Relaxed structures from a DFT study of the reaction N-H* + SiMe3(NEt2) → N-SiMe3* + HNEt2 (first ligand exchange) on β-Si3N4(0001) with 6.0 NH2 and 6.0 NH per nm²

They can include metastable forms and reference structures, such as a clean host or a free molecule. Learned potentials proposed many of the starting structures, and made any amorphous part.

A slab (C3H53N69Si46), relaxed in r2SCAN+rVV10 with the first 60 atoms held:
171
Lattice="13.1581 0 0 -6.5791 11.3953 0 0 0 27.5" pbc="T T F"
H 10.907 0.976 6
H 6.859 1.361 6
H 1.971 1.461 6
H 4.328 4.775 6
H 0.28 5.159 6
H 8.55 5.26 6
H -2.251 8.573 6
H 6.859 8.958 6
H 1.971 9.058 6
H 4.546 1.866 6.36
H -0.657 2.727 6.36
H 9.269 3.005 6.359
H -2.033 5.664 6.36
H 5.922 6.525 6.36
H 2.689 6.803 6.359
H 4.546 9.463 6.36
H -0.657 10.323 6.36
H -3.89 10.602 6.359
N 8.772 0 7.197
Si 10.487 0.212 7.197
Si 7.731 1.379 7.197
Si 1.52 2.207 7.197
N -0.203 2.392 7.197
N 4.609 2.426 7.197
N 8.752 2.779 7.197
N 2.193 3.798 7.197
Si 3.908 4.011 7.197
Si 1.152 5.177 7.197
Si 8.099 6.006 7.197
N -1.97 6.225 7.197
N 6.376 6.191 7.197
N 2.173 6.577 7.197
N -4.386 7.597 7.197
Si -2.672 7.809 7.197
Si 7.731 8.975 7.197
Si 1.52 9.804 7.197
N -0.203 9.989 7.197
N 4.609 10.023 7.197
N -4.406 10.375 7.197
N 4.386 0 8.649
N 10.985 1.02 8.649
N 1.97 1.372 8.649
N 6.783 1.406 8.649
Si 5.059 1.591 8.649
Si -1.152 2.42 8.649
Si 9.251 3.586 8.649
N -2.193 3.799 8.649
N 4.406 4.818 8.649
N 0.203 5.205 8.649
N 8.549 5.171 8.649
Si -1.52 5.389 8.649
Si 5.427 6.218 8.649
Si 2.672 7.384 8.649
N 4.386 7.597 8.649
N -2.173 8.617 8.649
N 1.97 8.969 8.649
N 6.782 9.003 8.649
Si 5.059 9.188 8.649
Si -1.152 10.017 8.649
Si -3.908 11.183 8.649
Si 10.493 0.2 10.102
Si 7.738 1.389 10.103
Si 1.506 2.208 10.101
N -0.218 2.393 10.093
N 4.618 2.413 10.095
N 8.761 2.791 10.094
N 2.193 3.799 10.133
Si 3.915 3.998 10.101
Si 1.159 5.189 10.101
Si 8.086 6.007 10.102
N -1.962 6.212 10.094
N 6.361 6.191 10.094
N 2.181 6.591 10.093
N -4.386 7.597 10.131
Si -2.665 7.798 10.102
Si 7.737 8.987 10.102
Si 1.505 9.801 10.108
N -0.219 9.988 10.094
N 4.616 10.009 10.095
N -4.4 10.389 10.093
N 2.193 11.393 10.135
N 4.383 0.001 11.643
N 10.993 1.001 11.554
N 1.952 1.375 11.554
N 6.796 1.421 11.558
Si 5.077 1.585 11.555
Si -1.163 2.409 11.553
Si 9.246 3.601 11.556
N -2.193 3.799 11.647
N 4.415 4.798 11.556
N 0.217 5.224 11.556
N 8.53 5.174 11.556
Si -1.505 5.387 11.556
Si 5.418 6.206 11.555
Si 2.67 7.401 11.551
N 4.388 7.597 11.648
N -2.167 8.6 11.555
N 1.943 8.969 11.57
N 6.793 9.019 11.557
Si 5.074 9.185 11.557
Si -1.164 10.008 11.555
Si -3.913 11.198 11.554
N -0.149 2.435 12.928
N 4.566 2.447 12.939
N 8.755 2.725 12.938
N 6.422 6.22 12.937
N -2.019 6.252 12.937
N 2.205 6.498 12.933
N -0.163 10.042 12.936
N 4.552 10.049 12.94
N -4.405 10.321 12.936
Si 10.476 0.234 13.022
Si 7.723 1.365 13.024
Si 1.541 2.206 13.018
Si 3.905 4.018 13.018
Si 1.148 5.151 13.015
Si 8.117 6.007 13.019
Si -2.684 7.826 13.017
Si 7.723 8.96 13.018
Si 1.528 9.813 13.042
N 8.773 0.003 13.199
N 2.2 3.794 13.185
N 8.769 7.597 13.182
H 4.151 1.814 13.622
H 9.516 2.675 13.615
H -0.488 3.116 13.607
H -2.436 5.62 13.62
H 2.998 6.384 13.568
H 6.083 6.898 13.618
H 4.147 9.414 13.625
H -3.645 10.271 13.615
H -0.51 10.718 13.615
H 1.882 7.899 14.142
N 10.943 1.163 14.396
N 6.724 1.3 14.434
N 2.096 1.372 14.425
N 4.342 4.93 14.419
N 0.146 5.096 14.42
N 8.678 5.176 14.426
N -2.245 8.737 14.414
N 1.991 8.884 14.412
N 6.718 8.896 14.427
H 11.923 1.391 14.481
H -1.267 8.954 14.539
H 1.79 0.419 14.554
H 6.06 2.049 14.572
H 8.374 4.222 14.558
H 5.32 5.137 14.56
H -0.521 5.843 14.552
H 6.065 9.657 14.552
H 10.556 0.856 15.275
H 7.222 1.085 15.287
H 2.033 1.903 15.282
H 3.892 4.644 15.277
H 0.629 4.87 15.278
H 8.617 5.708 15.283
H -2.665 8.428 15.279
H 7.219 8.699 15.282
Si 1.956 9.028 16.127
H 3.658 7.247 16.41
H -0.264 10.145 16.381
H 4.023 10.399 16.369
H 9.149 0.02 16.466
H 2.029 6.58 16.479
H -0.397 8.403 16.638
C 3 10.451 16.75
C 2.65 7.423 16.794
C 0.233 9.277 16.826
H 3.047 10.426 17.842
H 2.692 7.418 17.886
H 0.267 9.432 17.908

A slab (C3H53N69Si46), relaxed in r2SCAN+rVV10 with the first 60 atoms held:
171
Lattice="13.1581 0 0 -6.5791 11.3953 0 0 0 27.5" pbc="T T F"
H 10.907 0.976 6
H 6.859 1.361 6
H 1.971 1.461 6
H 4.328 4.775 6
H 0.28 5.159 6
H 8.55 5.26 6
H -2.251 8.573 6
H 6.859 8.958 6
H 1.971 9.058 6
H 4.546 1.866 6.36
H -0.657 2.727 6.36
H 9.269 3.005 6.359
H -2.033 5.664 6.36
H 5.922 6.525 6.36
H 2.689 6.803 6.359
H 4.546 9.463 6.36
H -0.657 10.323 6.36
H -3.89 10.602 6.359
N 8.772 0 7.197
Si 10.487 0.212 7.197
Si 7.731 1.379 7.197
Si 1.52 2.207 7.197
N -0.203 2.392 7.197
N 4.609 2.426 7.197
N 8.752 2.779 7.197
N 2.193 3.798 7.197
Si 3.908 4.011 7.197
Si 1.152 5.177 7.197
Si 8.099 6.006 7.197
N -1.97 6.225 7.197
N 6.376 6.191 7.197
N 2.173 6.577 7.197
N -4.386 7.597 7.197
Si -2.672 7.809 7.197
Si 7.731 8.975 7.197
Si 1.52 9.804 7.197
N -0.203 9.989 7.197
N 4.609 10.023 7.197
N -4.406 10.375 7.197
N 4.386 0 8.649
N 10.985 1.02 8.649
N 1.97 1.372 8.649
N 6.783 1.406 8.649
Si 5.059 1.591 8.649
Si -1.152 2.42 8.649
Si 9.251 3.586 8.649
N -2.193 3.799 8.649
N 4.406 4.818 8.649
N 0.203 5.205 8.649
N 8.549 5.171 8.649
Si -1.52 5.389 8.649
Si 5.427 6.218 8.649
Si 2.672 7.384 8.649
N 4.386 7.597 8.649
N -2.173 8.617 8.649
N 1.97 8.969 8.649
N 6.782 9.003 8.649
Si 5.059 9.188 8.649
Si -1.152 10.017 8.649
Si -3.908 11.183 8.649
Si 10.492 0.2 10.103
Si 7.739 1.389 10.102
Si 1.505 2.207 10.102
N -0.22 2.39 10.095
N 4.617 2.414 10.092
N 8.761 2.79 10.093
N 2.193 3.798 10.132
Si 3.914 3.998 10.1
Si 1.159 5.189 10.101
Si 8.086 6.007 10.102
N -1.962 6.211 10.094
N 6.361 6.191 10.094
N 2.181 6.592 10.095
N -4.386 7.597 10.132
Si -2.664 7.798 10.102
Si 7.738 8.987 10.101
Si 1.505 9.801 10.109
N -0.219 9.988 10.094
N 4.617 10.009 10.096
N -4.399 10.388 10.093
N 2.193 11.392 10.136
N 4.384 0.001 11.64
N 10.989 0.998 11.56
N 1.948 1.374 11.556
N 6.795 1.424 11.554
Si 5.076 1.585 11.551
Si -1.165 2.405 11.557
Si 9.247 3.6 11.554
N -2.192 3.796 11.646
N 4.412 4.801 11.555
N 0.216 5.219 11.555
N 8.533 5.174 11.554
Si -1.505 5.383 11.554
Si 5.418 6.206 11.556
Si 2.668 7.402 11.555
N -2.164 8.599 11.557
N 1.942 8.971 11.572
N 6.796 9.018 11.557
Si 5.076 9.185 11.558
Si -1.164 10.009 11.554
Si -3.912 11.198 11.553
N 4.387 7.597 11.652
N -0.158 2.419 12.938
N 4.552 2.447 12.93
N 8.757 2.723 12.933
N -2.016 6.248 12.936
N 6.426 6.22 12.936
N 2.197 6.498 12.934
N -0.164 10.041 12.934
N 4.555 10.049 12.94
N -4.398 10.32 12.936
Si 10.47 0.23 13.027
Si 7.718 1.369 13.022
Si 1.535 2.202 13.02
Si 3.895 4.018 13.013
Si 1.142 5.149 13.016
Si 8.121 6.006 13.019
Si -2.675 7.822 13.02
Si 7.732 8.957 13.017
Si 1.525 9.813 13.045
N 8.767 0.004 13.205
N 2.192 3.791 13.184
N -4.38 7.595 13.182
H 4.137 1.812 13.612
H 9.511 2.684 13.618
H -0.499 3.094 13.622
H -2.428 5.615 13.621
H 2.984 6.394 13.577
H 6.091 6.904 13.615
H 4.169 9.41 13.631
H -3.643 10.278 13.619
H -0.514 10.712 13.617
H 1.829 7.905 14.189
N 10.917 1.133 14.429
N 6.698 1.331 14.41
N 2.094 1.371 14.428
N 4.342 4.925 14.419
N 0.14 5.091 14.422
N 8.679 5.173 14.426
N -2.226 8.719 14.428
N 1.969 8.893 14.424
N 6.728 8.887 14.42
H 6.031 2.08 14.516
H 5.324 5.132 14.536
H -0.516 5.849 14.548
H 1.78 0.421 14.564
H 11.894 1.342 14.575
H 8.362 4.223 14.563
H -1.243 8.92 14.555
H 6.068 9.639 14.557
H 10.455 0.861 15.284
H 7.149 1.101 15.282
H 2.028 1.907 15.283
H 3.933 4.583 15.278
H 0.642 4.9 15.278
H 8.624 5.708 15.281
H -2.648 8.392 15.286
H 7.213 8.669 15.279
Si 2.219 9.099 16.115
H 4.58 8.328 16.153
H 4.508 10.09 16.151
H 8.488 0.145 16.455
H 0.35 10.701 16.539
H 1.956 6.681 16.563
C 4.038 9.188 16.556
H 0.416 7.517 16.771
C 1.407 10.636 16.808
C 1.491 7.591 16.954
H 4.178 9.202 17.64
H 1.477 10.631 17.899
H 1.651 7.609 18.035

A slab (C3H53N69Si46), relaxed in r2SCAN+rVV10 with the first 60 atoms held:
171
Lattice="13.1581 0 0 -6.5791 11.3953 0 0 0 27.5" pbc="T T F"
H 10.907 0.976 6
H 6.859 1.361 6
H 1.971 1.461 6
H 4.328 4.775 6
H 0.28 5.159 6
H 8.55 5.26 6
H -2.251 8.573 6
H 6.859 8.958 6
H 1.971 9.058 6
H 4.546 1.866 6.36
H -0.657 2.727 6.36
H 9.268 3.005 6.359
H -2.033 5.664 6.36
H 5.922 6.525 6.36
H 2.69 6.803 6.359
H 4.546 9.463 6.36
H -0.657 10.323 6.36
H -3.89 10.602 6.359
N 8.772 0 7.197
Si 10.487 0.212 7.197
Si 7.731 1.378 7.197
Si 1.52 2.207 7.197
N -0.203 2.392 7.197
N 4.609 2.426 7.197
N 8.752 2.779 7.197
N 2.193 3.798 7.197
Si 3.908 4.011 7.197
Si 1.152 5.177 7.197
Si 8.099 6.006 7.197
N -1.97 6.225 7.197
N 6.376 6.19 7.197
N 2.173 6.577 7.197
N -4.386 7.597 7.197
Si -2.672 7.809 7.197
Si 7.731 8.975 7.197
Si 1.52 9.804 7.197
N -0.203 9.989 7.197
N 4.609 10.023 7.197
N -4.406 10.375 7.197
N 4.386 0 8.649
N 10.985 1.02 8.649
N 1.97 1.372 8.649
N 6.782 1.406 8.649
Si 5.059 1.591 8.649
Si -1.152 2.42 8.649
Si 9.251 3.586 8.649
N -2.193 3.798 8.649
N 4.406 4.818 8.649
N 0.203 5.205 8.649
N 8.549 5.171 8.649
Si -1.52 5.39 8.649
Si 5.427 6.218 8.649
Si 2.672 7.384 8.649
N 4.386 7.597 8.649
N -2.173 8.617 8.649
N 1.97 8.969 8.649
N 6.782 9.003 8.649
Si 5.059 9.188 8.649
Si -1.152 10.017 8.649
Si -3.908 11.183 8.649
Si 10.492 0.2 10.103
Si 7.738 1.389 10.102
Si 1.505 2.207 10.102
N -0.22 2.39 10.096
N 4.617 2.414 10.093
N 8.761 2.79 10.093
N 2.193 3.799 10.132
Si 3.914 3.998 10.101
Si 1.159 5.189 10.101
Si 8.086 6.007 10.102
N -1.963 6.211 10.095
N 6.36 6.191 10.095
N 2.181 6.591 10.095
N -4.386 7.597 10.132
Si -2.664 7.798 10.103
Si 7.738 8.987 10.101
Si 1.505 9.801 10.109
N -0.219 9.988 10.094
N 4.617 10.009 10.096
N -4.399 10.388 10.093
N 2.192 11.393 10.136
N 4.384 0.002 11.641
N 10.988 0.999 11.56
N 1.949 1.374 11.556
N 6.795 1.423 11.555
Si 5.076 1.586 11.553
Si -1.165 2.405 11.558
Si 9.246 3.6 11.554
N -2.193 3.796 11.647
N 4.411 4.801 11.556
N 0.215 5.218 11.555
N 8.532 5.174 11.555
Si -1.506 5.383 11.555
Si 5.418 6.206 11.556
Si 2.669 7.401 11.554
N -2.165 8.599 11.557
N 1.942 8.971 11.571
N 6.796 9.018 11.557
Si 5.076 9.186 11.558
Si -1.164 10.009 11.555
Si -3.912 11.198 11.554
N 4.387 7.598 11.652
N -0.158 2.418 12.938
N 4.554 2.449 12.932
N 8.755 2.724 12.934
N -2.016 6.248 12.936
N 6.425 6.219 12.938
N 2.197 6.496 12.932
N -0.163 10.04 12.935
N 4.557 10.051 12.941
N -4.398 10.32 12.936
Si 10.47 0.231 13.027
Si 7.717 1.367 13.023
Si 1.535 2.202 13.021
Si 3.895 4.019 13.014
Si 1.141 5.148 13.016
Si 8.12 6.006 13.019
Si -2.676 7.823 13.02
Si 7.731 8.958 13.016
Si 1.527 9.812 13.045
N 8.767 0.003 13.206
N 2.192 3.791 13.184
N -4.381 7.595 13.183
H 4.142 1.814 13.615
H 9.509 2.685 13.619
H -0.5 3.09 13.624
H -2.429 5.616 13.621
H 2.983 6.392 13.577
H 6.089 6.901 13.617
H 4.173 9.412 13.632
H -3.642 10.278 13.618
H -0.514 10.711 13.617
H 1.833 7.901 14.178
N 10.915 1.136 14.428
N 6.698 1.327 14.411
N 2.095 1.37 14.428
N 4.335 4.928 14.422
N 0.139 5.091 14.421
N 8.678 5.173 14.427
N -2.227 8.72 14.428
N 1.973 8.887 14.42
N 6.731 8.888 14.422
H 6.034 2.079 14.523
H 5.317 5.133 14.545
H -0.52 5.847 14.545
H 1.786 0.418 14.562
H 11.892 1.34 14.58
H 8.362 4.224 14.565
H -1.245 8.918 14.558
H 6.075 9.642 14.565
H 10.448 0.866 15.282
H 7.146 1.086 15.282
H 2.029 1.904 15.284
H 3.92 4.587 15.278
H 0.641 4.906 15.279
H 8.626 5.71 15.281
H -2.656 8.397 15.285
H 7.22 8.666 15.278
Si 2.226 9.078 16.111
H 4.482 10.147 16.132
H 4.611 8.388 16.173
H 8.42 0.104 16.504
H 2.101 6.647 16.521
H 0.301 10.621 16.525
C 4.039 9.239 16.554
H 0.512 7.385 16.737
C 1.352 10.574 16.822
C 1.58 7.52 16.925
H 4.173 9.281 17.639
H 1.395 10.55 17.914
H 1.737 7.531 18.006

A slab (C3H53N69Si46), relaxed in r2SCAN+rVV10 with the first 60 atoms held:
171
Lattice="13.1581 0 0 -6.5791 11.3953 0 0 0 27.5" pbc="T T F"
H 10.907 0.976 6
H 6.859 1.361 6
H 1.971 1.461 6
H 4.328 4.775 6
H 0.28 5.159 6
H 8.55 5.26 6
H -2.251 8.573 6
H 6.859 8.958 6
H 1.971 9.058 6
H 4.546 1.866 6.36
H -0.657 2.727 6.36
H 9.269 3.005 6.359
H -2.033 5.664 6.36
H 5.922 6.525 6.36
H 2.689 6.803 6.359
H 4.546 9.463 6.36
H -0.657 10.323 6.36
H -3.89 10.602 6.359
N 8.772 0 7.197
Si 10.487 0.212 7.197
Si 7.731 1.379 7.197
Si 1.52 2.207 7.197
N -0.203 2.392 7.197
N 4.609 2.426 7.197
N 8.752 2.779 7.197
N 2.193 3.798 7.197
Si 3.908 4.011 7.197
Si 1.152 5.177 7.197
Si 8.099 6.006 7.197
N -1.97 6.225 7.197
N 6.376 6.191 7.197
N 2.173 6.577 7.197
N -4.386 7.597 7.197
Si -2.672 7.809 7.197
Si 7.731 8.975 7.197
Si 1.52 9.804 7.197
N -0.203 9.989 7.197
N 4.609 10.023 7.197
N -4.406 10.375 7.197
N 4.386 0 8.649
N 10.985 1.02 8.649
N 1.97 1.372 8.649
N 6.783 1.406 8.649
Si 5.059 1.591 8.649
Si -1.152 2.42 8.649
Si 9.251 3.586 8.649
N -2.193 3.799 8.649
N 4.406 4.818 8.649
N 0.203 5.205 8.649
N 8.549 5.171 8.649
Si -1.52 5.389 8.649
Si 5.427 6.218 8.649
Si 2.672 7.384 8.649
N 4.386 7.597 8.649
N -2.173 8.617 8.649
N 1.97 8.969 8.649
N 6.782 9.003 8.649
Si 5.059 9.188 8.649
Si -1.152 10.017 8.649
Si -3.908 11.183 8.649
Si 10.492 0.2 10.103
Si 7.738 1.389 10.102
Si 1.505 2.207 10.102
N -0.22 2.39 10.095
N 4.617 2.414 10.092
N 8.761 2.79 10.093
N 2.193 3.798 10.131
Si 3.914 3.998 10.1
Si 1.159 5.189 10.101
Si 8.086 6.006 10.102
N -1.962 6.211 10.094
N 6.361 6.191 10.094
N 2.181 6.592 10.094
N -4.386 7.597 10.132
Si -2.664 7.798 10.102
Si 7.738 8.987 10.101
Si 1.505 9.801 10.109
N -0.219 9.988 10.094
N 4.617 10.009 10.096
N -4.399 10.388 10.093
N 2.192 11.392 10.136
N 4.384 0.001 11.64
N 10.988 0.999 11.56
N 1.948 1.374 11.556
N 6.795 1.424 11.554
Si 5.076 1.586 11.551
Si -1.165 2.405 11.557
Si 9.247 3.6 11.554
N -2.192 3.797 11.647
N 4.412 4.801 11.555
N 0.215 5.219 11.555
N 8.532 5.174 11.555
Si -1.505 5.384 11.555
Si 5.418 6.206 11.555
Si 2.668 7.401 11.554
N -2.165 8.599 11.557
N 1.941 8.97 11.572
N 6.796 9.018 11.557
Si 5.076 9.185 11.557
Si -1.164 10.009 11.555
Si -3.912 11.198 11.553
N 4.387 7.598 11.651
N -0.158 2.418 12.938
N 4.552 2.447 12.93
N 8.756 2.723 12.934
N -2.016 6.249 12.936
N 6.425 6.219 12.937
N 2.198 6.496 12.933
N -0.164 10.041 12.936
N 4.555 10.049 12.94
N -4.399 10.32 12.936
Si 10.47 0.23 13.026
Si 7.718 1.368 13.022
Si 1.535 2.202 13.021
Si 3.895 4.019 13.012
Si 1.141 5.148 13.017
Si 8.12 6.006 13.019
Si -2.676 7.823 13.02
Si 7.731 8.958 13.016
Si 1.526 9.812 13.045
N 8.766 0.003 13.205
N 2.192 3.791 13.184
N -4.381 7.595 13.182
H 4.138 1.813 13.612
H 9.51 2.683 13.618
H -0.5 3.091 13.624
H -2.429 5.616 13.621
H 2.985 6.39 13.577
H 6.09 6.903 13.616
H 4.164 9.41 13.628
H -3.642 10.277 13.617
H -0.514 10.714 13.616
H 1.84 7.902 14.177
N 10.917 1.134 14.428
N 6.696 1.33 14.409
N 2.096 1.371 14.428
N 4.338 4.925 14.42
N 0.14 5.092 14.422
N 8.678 5.173 14.426
N -2.23 8.723 14.427
N 1.973 8.889 14.421
N 6.729 8.888 14.42
H 6.03 2.083 14.511
H 5.321 5.131 14.539
H -0.52 5.846 14.546
H 1.787 0.419 14.564
H 11.895 1.338 14.573
H 8.364 4.223 14.564
H -1.249 8.923 14.559
H 6.065 9.636 14.556
H 10.46 0.852 15.283
H 7.149 1.106 15.282
H 2.035 1.906 15.283
H 3.931 4.572 15.276
H 0.64 4.903 15.279
H 8.622 5.71 15.281
H -2.663 8.404 15.282
H 7.215 8.672 15.28
H 4.582 8.323 16.146
Si 2.219 9.084 16.113
H 4.501 10.084 16.165
H 8.48 0.13 16.447
H 0.344 10.682 16.526
H 2.008 6.668 16.592
C 4.037 9.176 16.56
H 0.436 7.459 16.726
C 1.4 10.62 16.8
C 1.501 7.569 16.948
H 4.18 9.179 17.644
H 1.467 10.622 17.892
H 1.62 7.612 18.033
